Relaxed structures from a DFT study of one W atom on free-standing pristine monolayer h-BN, at 2% biaxial tension

They can include metastable forms and reference structures, such as a clean host or a free molecule. Learned potentials proposed many of the starting structures, and made any amorphous part.

A slab (B36N36W), relaxed in r2SCAN+rVV10:
73
Lattice="15.2964 0 0 -7.6482 13.247 0 0 0 14" pbc="T T F"
N 1.275 0.761 5.678
N 3.824 0.757 5.681
N 6.372 0.757 5.681
N 8.921 0.757 5.681
N 11.47 0.757 5.681
N 14.019 0.761 5.678
B -0.001 1.496 5.679
B 2.55 1.496 5.68
B 5.099 1.493 5.681
B 7.647 1.493 5.681
B 10.195 1.493 5.681
B 12.743 1.496 5.68
N -0.001 2.966 5.678
N 2.549 2.966 5.679
N 5.098 2.965 5.681
N 7.647 2.965 5.681
N 10.196 2.965 5.681
N 12.745 2.966 5.679
B -1.277 3.702 5.679
B 1.274 3.702 5.679
B 3.824 3.701 5.68
B 6.372 3.7 5.681
B 8.921 3.7 5.681
B 11.47 3.701 5.68
N -1.276 5.173 5.679
N 1.273 5.173 5.679
N 3.823 5.173 5.68
N 6.372 5.172 5.681
N 8.922 5.172 5.681
N 11.471 5.173 5.68
B -2.551 5.908 5.68
B -0.001 5.909 5.68
B 2.548 5.908 5.68
B 5.097 5.907 5.68
B 7.647 5.907 5.681
B 10.196 5.907 5.68
N -2.55 7.38 5.679
N -0.001 7.38 5.679
N 2.548 7.38 5.679
N 5.097 7.379 5.679
N 7.647 7.379 5.681
N 10.197 7.379 5.679
B -3.825 8.115 5.679
B -1.276 8.116 5.679
B 1.273 8.116 5.679
B 3.822 8.115 5.679
B 6.371 8.113 5.68
B 8.923 8.113 5.68
N -3.824 9.588 5.677
N -1.276 9.588 5.679
N 1.273 9.588 5.679
N 3.822 9.588 5.677
N 6.369 9.585 5.677
N 8.924 9.585 5.677
B -5.097 10.322 5.678
B -2.549 10.324 5.679
B -0.001 10.324 5.68
B 2.547 10.324 5.679
B 5.094 10.322 5.678
B 7.647 10.313 5.695
N -5.096 11.795 5.677
N -2.549 11.796 5.679
N -0.001 11.796 5.68
N 2.547 11.796 5.679
N 5.093 11.795 5.677
N 7.647 11.796 5.684
B -6.365 12.538 5.694
B -3.822 12.533 5.68
B -1.275 12.532 5.68
B 1.272 12.532 5.68
B 3.819 12.533 5.68
B 6.362 12.538 5.694
W 7.649 11.76 8.323

A slab (B36N36W, net moment 4 μB), relaxed in r2SCAN+rVV10:
73
Lattice="15.2964 0 0 -7.6482 13.247 0 0 0 14" pbc="T T F"
N 1.276 0.713 5.677
N 3.824 0.715 5.677
N 6.373 0.716 5.679
N 8.921 0.716 5.679
N 11.47 0.715 5.677
N 14.018 0.713 5.677
B -0.001 1.441 5.694
B 2.551 1.45 5.678
B 12.743 1.45 5.678
B 5.099 1.452 5.679
B 7.647 1.452 5.679
B 10.195 1.452 5.679
N -0.001 2.924 5.683
N 2.552 2.923 5.677
N 5.099 2.924 5.679
N 7.647 2.924 5.679
N 10.195 2.924 5.679
N 12.742 2.923 5.677
B -1.286 3.665 5.695
B 1.283 3.665 5.694
B 3.826 3.66 5.68
B 6.373 3.66 5.68
B 8.921 3.66 5.68
B 11.467 3.66 5.68
N -1.277 5.136 5.677
N 1.275 5.136 5.677
N 3.824 5.132 5.68
N 6.373 5.132 5.68
N 8.921 5.132 5.68
N 11.47 5.132 5.681
B -2.553 5.87 5.68
B -0.001 5.871 5.678
B 2.551 5.87 5.679
B 5.099 5.868 5.681
B 7.647 5.868 5.681
B 10.195 5.868 5.681
N -2.551 7.341 5.679
N -0.001 7.341 5.677
N 2.549 7.341 5.679
N 5.098 7.34 5.68
N 7.647 7.339 5.681
N 10.196 7.34 5.68
B -3.826 8.076 5.68
B -1.276 8.077 5.679
B 1.274 8.076 5.679
B 3.824 8.076 5.68
B 6.372 8.075 5.681
B 8.921 8.075 5.681
N -3.825 9.547 5.679
N -1.276 9.548 5.679
N 1.273 9.548 5.679
N 3.823 9.547 5.679
N 6.372 9.547 5.68
N 8.922 9.547 5.68
B -5.1 10.282 5.68
B -2.551 10.283 5.679
B -0.001 10.283 5.679
B 2.548 10.283 5.679
B 5.097 10.282 5.68
B 7.647 10.282 5.681
N -5.099 11.754 5.679
N -2.55 11.755 5.679
N -0.001 11.755 5.679
N 2.548 11.755 5.679
N 5.097 11.754 5.679
N 7.647 11.754 5.68
B -6.373 12.488 5.68
B -3.825 12.49 5.679
B -1.276 12.491 5.679
B 1.273 12.491 5.679
B 3.822 12.49 5.679
B 6.371 12.487 5.679
W -0.008 2.925 8.323

A slab (B36N36W, net moment 4 μB), relaxed in r2SCAN+rVV10:
73
Lattice="15.2964 0 0 -7.6482 13.247 0 0 0 14" pbc="T T F"
N 1.273 0.735 5.683
N 3.827 0.735 5.677
N 6.374 0.736 5.677
N 8.922 0.736 5.677
N 11.469 0.736 5.677
N 14.016 0.735 5.676
B -0.011 1.477 5.694
B 2.558 1.477 5.695
B 5.101 1.472 5.678
B 7.648 1.472 5.678
B 10.195 1.472 5.678
B 12.742 1.472 5.678
N -0.003 2.947 5.676
N 2.549 2.947 5.676
N 5.098 2.944 5.679
N 7.647 2.944 5.679
N 10.196 2.944 5.678
N 12.745 2.944 5.679
B -1.279 3.682 5.678
B 1.273 3.683 5.677
B 3.825 3.682 5.678
B 6.373 3.68 5.679
B 8.922 3.68 5.679
B 11.47 3.68 5.679
N -1.277 5.152 5.677
N 1.273 5.153 5.675
N 3.824 5.152 5.677
N 6.372 5.151 5.678
N 8.922 5.151 5.679
N 11.471 5.151 5.678
B -2.552 5.888 5.678
B -0.002 5.888 5.677
B 2.549 5.888 5.677
B 5.098 5.888 5.678
B 7.647 5.887 5.679
B 10.196 5.887 5.679
N -2.551 7.359 5.677
N -0.001 7.359 5.677
N 2.548 7.359 5.677
N 5.097 7.359 5.677
N 7.647 7.359 5.678
N 10.196 7.359 5.678
B -3.825 8.094 5.678
B -1.276 8.095 5.677
B 1.273 8.095 5.677
B 3.823 8.095 5.677
B 6.372 8.094 5.678
B 8.921 8.094 5.679
N -3.825 9.566 5.677
N -1.276 9.567 5.677
N 1.273 9.567 5.677
N 3.822 9.567 5.677
N 6.371 9.566 5.677
N 8.921 9.566 5.678
B -5.099 10.299 5.678
B -2.55 10.302 5.677
B -0.001 10.303 5.677
B 2.548 10.303 5.677
B 5.097 10.302 5.677
B 7.646 10.299 5.678
N -5.098 11.772 5.676
N -2.55 11.774 5.675
N -0.001 11.775 5.677
N 2.548 11.775 5.677
N 5.096 11.774 5.675
N 7.644 11.772 5.675
B -6.375 12.499 5.691
B -3.822 12.509 5.677
B -1.275 12.511 5.677
B 1.273 12.511 5.677
B 3.821 12.511 5.677
B 6.369 12.509 5.676
W 1.277 0.772 8.325

A slab (B36N36W, net moment 4 μB), relaxed in r2SCAN+rVV10:
73
Lattice="15.2964 0 0 -7.6482 13.247 0 0 0 14" pbc="T T F"
N 1.266 0.74 5.684
N 3.819 0.74 5.678
N 6.366 0.74 5.68
N 8.914 0.74 5.681
N 11.462 0.74 5.68
N 14.008 0.739 5.678
B -0.018 1.482 5.698
B 2.55 1.482 5.693
B 5.094 1.477 5.681
B 7.64 1.477 5.681
B 10.188 1.477 5.681
B 12.734 1.477 5.68
N 5.091 2.949 5.681
N 7.64 2.948 5.682
N 10.188 2.948 5.682
N 12.737 2.949 5.682
N -0.01 2.953 5.678
N 2.542 2.952 5.678
B -1.286 3.687 5.68
B 1.266 3.688 5.679
B 3.818 3.687 5.68
B 6.366 3.685 5.682
B 8.914 3.684 5.682
B 11.462 3.685 5.682
N -1.284 5.157 5.68
N 1.266 5.157 5.678
N 3.816 5.157 5.68
N 6.365 5.156 5.682
N 8.914 5.156 5.682
N 11.463 5.156 5.682
B -2.559 5.893 5.681
B -0.009 5.893 5.68
B 2.541 5.893 5.68
B 5.091 5.893 5.681
B 7.64 5.892 5.682
B 10.188 5.892 5.682
N -2.558 7.364 5.681
N -0.009 7.364 5.68
N 2.541 7.364 5.68
N 5.09 7.364 5.681
N 7.639 7.364 5.682
N 10.189 7.364 5.682
B -3.833 8.099 5.681
B -1.284 8.1 5.681
B 1.266 8.1 5.68
B 3.815 8.1 5.68
B 6.365 8.099 5.681
B 8.914 8.099 5.682
N -3.832 9.571 5.68
N -1.283 9.572 5.68
N 1.266 9.572 5.68
N 3.815 9.572 5.68
N 6.364 9.571 5.68
N 8.914 9.571 5.682
B -5.106 10.304 5.681
B -2.558 10.307 5.68
B -0.009 10.308 5.68
B 2.54 10.308 5.68
B 5.089 10.307 5.68
B 7.638 10.304 5.68
N -5.105 11.777 5.678
N -2.557 11.779 5.678
N -0.009 11.779 5.68
N 2.54 11.779 5.68
N 5.089 11.779 5.678
N 7.637 11.776 5.678
B -6.382 12.504 5.693
B -3.83 12.514 5.679
B -1.282 12.515 5.68
B 1.266 12.516 5.681
B 3.814 12.515 5.68
B 6.361 12.514 5.679
W 1.177 0.792 8.322

A slab (B36N36W, net moment 4 μB), relaxed in r2SCAN+rVV10:
73
Lattice="15.2964 0 0 -7.6482 13.247 0 0 0 14" pbc="T T F"
B 14.315 1.265 5.559
N 13.283 1.276 6.41
W -0.252 1.146 7.577
B 12.563 1.603 7.624
N 11.458 0.748 8.121
N -0.055 3.011 8.131
N 12.695 3.019 8.085
B -1.328 3.736 8.189
B 1.272 3.669 8.25
B 10.2 1.476 8.273
N 2.55 2.908 8.32
N 10.187 2.954 8.289
B 3.83 3.656 8.349
B 8.921 3.679 8.348
B 11.443 3.718 8.269
N 1.286 5.141 8.312
N 3.833 5.131 8.346
N -1.28 5.184 8.322
B 0.013 5.889 8.333
B 2.565 5.875 8.34
N 2.595 11.779 8.331
N 5.152 11.788 8.34
B 3.86 12.536 8.251
N 1.428 0.606 8.401
N 3.893 0.702 8.414
N 6.413 0.72 8.394
N 8.941 0.731 8.36
B 2.625 1.424 8.38
B 5.146 1.453 8.395
B 7.673 1.465 8.378
N 5.111 2.925 8.376
N 7.654 2.936 8.37
B 6.381 3.667 8.372
N 6.381 5.138 8.368
N 8.926 5.149 8.373
N 11.467 5.176 8.37
B -2.55 5.904 8.359
B 5.109 5.87 8.359
B 7.655 5.875 8.374
B 10.198 5.89 8.385
N 2.575 7.35 8.354
N 5.117 7.344 8.362
N 7.664 7.345 8.378
N -2.525 7.362 8.385
N 0.03 7.356 8.363
N 10.217 7.351 8.396
B -3.796 8.078 8.397
B -1.243 8.088 8.379
B 1.307 8.091 8.362
B 3.85 8.088 8.357
B 6.392 8.076 8.369
B 8.945 8.07 8.388
N -3.774 9.536 8.408
N 6.404 9.549 8.365
N 8.964 9.532 8.389
N -1.23 9.555 8.39
N 1.317 9.563 8.369
N 3.862 9.565 8.357
B -5.041 10.247 8.414
B 7.691 10.248 8.367
B -2.5 10.28 8.405
B 0.044 10.295 8.378
B 2.59 10.306 8.356
B 5.136 10.302 8.359
N -5.01 11.701 8.441
N -2.49 11.749 8.412
N 7.716 11.719 8.38
N 0.046 11.764 8.378
B -6.259 12.413 8.431
B -3.754 12.474 8.426
B -1.224 12.496 8.396
B 1.314 12.508 8.352
B 6.444 12.469 8.353

A slab (B36N36W), relaxed in r2SCAN+rVV10:
73
Lattice="15.2964 0 0 -7.6482 13.247 0 0 0 14" pbc="T T F"
W -0.026 0.178 6.016
N 13.679 1.389 6.162
B -0.41 2.127 6.273
B 12.608 1.667 7.069
N -0.094 3.216 7.108
N 1.401 0.489 7.329
B 6.468 12.25 7.335
N 11.478 0.764 7.432
B 1.242 3.727 7.429
B 2.547 1.397 7.501
N 2.493 2.898 7.486
B -1.351 3.826 7.523
B 3.87 12.529 7.537
N 12.684 3.057 7.557
B 3.783 3.635 7.646
N 5.136 11.733 7.597
N 3.834 0.692 7.727
N 8.935 0.729 7.729
B 5.099 1.439 7.744
B 10.202 1.475 7.652
N 5.071 2.909 7.714
N 3.804 5.113 7.722
N 1.271 5.17 7.706
N 2.596 11.783 7.681
B -6.26 12.348 7.74
B 1.309 12.508 7.729
N 6.383 0.714 7.784
B 7.653 1.455 7.769
N 7.631 2.922 7.786
N 10.178 2.948 7.757
B 6.35 3.646 7.771
B 8.904 3.662 7.815
B 11.431 3.726 7.782
N 6.356 5.114 7.806
N -1.3 5.228 7.843
B 5.083 5.844 7.787
B 0 5.918 7.804
B 2.548 5.88 7.755
N 5.095 7.317 7.824
N 2.56 7.351 7.808
B 1.297 8.102 7.831
B 3.835 8.073 7.811
N 3.845 9.546 7.789
N 6.389 9.504 7.846
N 1.308 9.572 7.814
B 0.034 10.301 7.836
B 2.584 10.307 7.76
B 5.12 10.262 7.766
N 7.732 11.619 7.751
N 0.037 11.768 7.797
B -1.242 12.494 7.818
N 8.908 5.129 7.882
N 11.452 5.177 7.926
B 7.634 5.847 7.868
B -2.57 5.922 7.93
B 10.181 5.874 7.935
N 7.647 7.311 7.905
N 0.019 7.377 7.867
B 6.373 8.038 7.865
B -1.256 8.1 7.916
N -1.241 9.564 7.9
B 7.694 10.174 7.876
B -2.514 10.28 7.925
N -5.016 11.669 7.945
N -2.508 11.748 7.877
B -3.78 12.464 7.851
N 10.206 7.33 7.973
N -2.539 7.372 7.964
B 8.934 8.031 7.957
B -3.81 8.071 7.979
N -3.782 9.525 7.98
N 8.963 9.483 7.972
B -5.05 10.22 7.984
